Relaxed structures: I41/amd Sn(100) on Fd-3m LiGa(111)

6 cells of Sn(100) on 7 of LiGa(111), with [013] along [2-31]; the film is strained by +4.1% and −1.6% in the plane and −0.6% along its normal. The learned potential PET-MAD placed the film on the substrate, for up to three pairs of terminations. DFT then relaxed up to 6 Å on each side of the interface, with the rest of the substrate held and the rest of the film rigid, and the same atoms of each slab alone.

The interface (Ga56Li56Sn48), relaxed in r2SCAN+rVV10:
160
Lattice="-2.1705 11.2783 0 -8.682 -7.5188 0 0 0 38.4" pbc="T T F"
Li -6.514 -3.759 6.95
Li -8.685 0.001 6.95
Li -4.344 0.001 6.95
Li -0.003 0.001 6.95
Li -6.514 3.76 6.95
Li -2.173 3.76 6.95
Li -4.344 7.52 6.95
Ga -8.683 -2.509 7.992
Ga -4.342 -2.509 7.992
Ga -6.513 1.25 7.992
Ga -2.172 1.25 7.992
Ga -8.683 5.01 7.992
Ga -4.342 5.01 7.992
Ga -2.172 8.769 7.992
Ga -8.682 -5.015 8.706
Ga -6.511 -1.256 8.706
Ga -2.17 -1.256 8.706
Ga -8.682 2.504 8.706
Ga -4.341 2.504 8.706
Ga -6.511 6.263 8.706
Ga -2.17 6.263 8.706
Li -6.514 -3.761 9.684
Li -8.685 -0.002 9.684
Li -4.344 -0.002 9.684
Li -0.003 -0.002 9.684
Li -6.514 3.758 9.684
Li -2.173 3.758 9.684
Li -4.344 7.517 9.684
Li -8.687 -2.509 10.637
Li -4.346 -2.509 10.637
Li -6.516 1.25 10.637
Li -2.175 1.251 10.637
Li -8.687 5.01 10.637
Li -4.346 5.01 10.637
Li -2.175 8.769 10.637
Ga -8.683 -5.015 11.515
Ga -6.512 -1.256 11.515
Ga -2.171 -1.256 11.515
Ga -8.683 2.504 11.515
Ga -4.342 2.504 11.515
Ga -6.512 6.263 11.515
Ga -2.171 6.263 11.515
Ga -6.511 -3.759 12.402
Ga -8.682 0 12.402
Ga -4.341 0 12.402
Ga 0 0 12.402
Ga -6.511 3.759 12.402
Ga -2.17 3.759 12.402
Ga -4.341 7.519 12.402
Li -8.682 -2.506 13.288
Li -4.341 -2.506 13.288
Li -6.511 1.253 13.288
Li -2.171 1.253 13.288
Li -8.682 5.013 13.288
Li -4.341 5.013 13.288
Li -2.17 8.772 13.288
Li -8.682 -5.013 14.174
Li -6.511 -1.253 14.174
Li -2.17 -1.253 14.174
Li -8.682 2.506 14.174
Li -4.341 2.506 14.174
Li -6.511 6.266 14.174
Li -2.171 6.266 14.174
Ga -6.511 -3.759 15.06
Ga -8.682 0 15.06
Ga -4.341 0 15.06
Ga 0 0 15.06
Ga -6.511 3.759 15.06
Ga -2.17 3.759 15.06
Ga -4.341 7.519 15.06
Ga -8.677 -2.507 15.931
Ga -4.34 -2.481 15.95
Ga -6.51 1.249 15.941
Ga -2.166 1.268 15.987
Ga -8.675 5.029 15.982
Ga -4.339 5.018 15.981
Ga -2.164 8.765 15.986
Li -8.684 -5.011 16.847
Li -6.514 -1.245 16.808
Li -2.148 -1.242 16.837
Li -8.671 2.511 16.827
Li -4.353 2.51 16.816
Li -2.163 6.239 16.821
Li -6.491 6.288 16.811
Li -6.495 -3.763 17.765
Li -8.695 -0.018 17.784
Li -4.318 0.033 17.812
Li -2.182 3.733 17.886
Li -6.508 3.764 17.86
Li -4.324 7.534 17.872
Li -10.83 3.762 17.96
Ga -8.67 -2.547 18.598
Ga -4.352 -2.459 18.627
Ga -6.544 1.222 18.617
Ga -8.647 5.048 18.75
Ga -2.142 8.738 18.747
Ga -2.17 1.249 18.778
Ga -4.338 5.01 18.76
Ga -6.586 -1.266 19.423
Ga -2.154 -1.263 19.443
Ga -8.626 2.536 19.436
Ga -4.423 2.463 19.443
Ga -6.451 6.407 19.438
Ga -8.673 -4.993 19.493
Ga -2.1 6.157 19.459
Li -6.428 -3.794 20.457
Li -8.808 0.047 20.522
Li -4.49 -0.104 20.594
Li -6.486 4.167 20.702
Li -2.312 3.546 20.802
Li -4.067 7.318 20.769
Li -10.671 3.773 21.01
Sn -8.012 2.172 22.136
Sn -7.159 -1.623 22.228
Sn -2.407 -1.42 22.166
Sn -4.834 2.332 22.227
Sn -8.447 -4.44 22.355
Sn -1.637 5.896 22.41
Sn -6.495 7.094 22.351
Sn -8.437 4.944 22.929
Sn -4.412 5.113 22.927
Sn -2.066 8.698 23.121
Sn -1.995 1.403 23.187
Sn -4.892 -0.363 23.622
Sn -7.86 -4.331 25.537
Sn -4.885 -3.551 25.515
Sn -1.395 5.397 25.538
Sn -7.304 -0.905 25.612
Sn -0.446 0.365 25.577
Sn -5.738 1.916 25.601
Sn -7.844 4.194 25.633
Sn -9.217 1.545 25.651
Sn -2.835 2.782 25.69
Sn -5.047 5.312 25.695
Sn -3.471 7.835 25.651
Sn -3.155 -1.052 25.848
Sn -8.239 -4.083 28.57
Sn -4.584 -3.917 28.575
Sn -6.755 -1.411 28.575
Sn -3.898 -0.324 28.57
Sn -0.243 -0.158 28.575
Sn -8.925 1.095 28.575
Sn -6.069 2.183 28.57
Sn -2.414 2.348 28.575
Sn -8.239 4.689 28.57
Sn -4.584 4.855 28.575
Sn -1.728 5.942 28.57
Sn -3.898 8.448 28.57
Sn -7.893 -4.48 31.494
Sn -4.904 -3.543 31.505
Sn -7.074 -1.037 31.505
Sn -3.552 -0.721 31.494
Sn -0.563 0.216 31.505
Sn -9.245 1.469 31.505
Sn -5.722 1.785 31.494
Sn -2.733 2.722 31.505
Sn -7.893 4.291 31.494
Sn -4.904 5.229 31.505
Sn -1.381 5.545 31.494
Sn -3.552 8.051 31.494

The strained slab of I41/amd Sn(100) alone (Sn48), relaxed in r2SCAN+rVV10:
48
Lattice="-2.1705 11.2783 0 -8.682 -7.5188 0 0 0 22.4" pbc="T T F"
Sn -7.838 -4.485 6.787
Sn -4.795 -3.57 6.801
Sn -7.038 -1.104 6.791
Sn -3.561 -0.725 6.8
Sn -0.527 0.149 6.791
Sn -9.136 1.443 6.801
Sn -5.668 1.781 6.786
Sn -2.624 2.696 6.8
Sn -7.901 4.288 6.8
Sn -4.867 5.162 6.791
Sn -1.39 5.541 6.8
Sn -3.498 8.046 6.786
Sn -7.836 -4.527 9.713
Sn -4.886 -3.552 9.723
Sn -7.028 -1.034 9.717
Sn -3.468 -0.773 9.72
Sn -0.517 0.219 9.717
Sn -9.226 1.46 9.723
Sn -5.665 1.739 9.712
Sn -2.715 2.714 9.722
Sn -7.809 4.239 9.72
Sn -4.858 5.232 9.717
Sn -1.297 5.492 9.72
Sn -3.494 8.005 9.712
Sn -8.175 -4.119 12.655
Sn -6.691 -1.447 12.66
Sn -3.834 -0.359 12.655
Sn -8.861 1.06 12.66
Sn -6.005 2.147 12.655
Sn -2.35 2.313 12.66
Sn -8.175 4.653 12.655
Sn -4.52 4.819 12.66
Sn -1.664 5.906 12.655
Sn -6.691 7.325 12.66
Sn -3.834 8.413 12.655
Sn -2.35 11.085 12.66
Sn -7.829 -4.516 15.58
Sn -4.84 -3.579 15.591
Sn -7.01 -1.073 15.591
Sn -3.488 -0.757 15.58
Sn -0.499 0.18 15.591
Sn -9.181 1.434 15.591
Sn -5.658 1.75 15.58
Sn -2.669 2.687 15.591
Sn -7.829 4.256 15.58
Sn -4.84 5.193 15.591
Sn -1.317 5.509 15.58
Sn -3.488 8.015 15.58
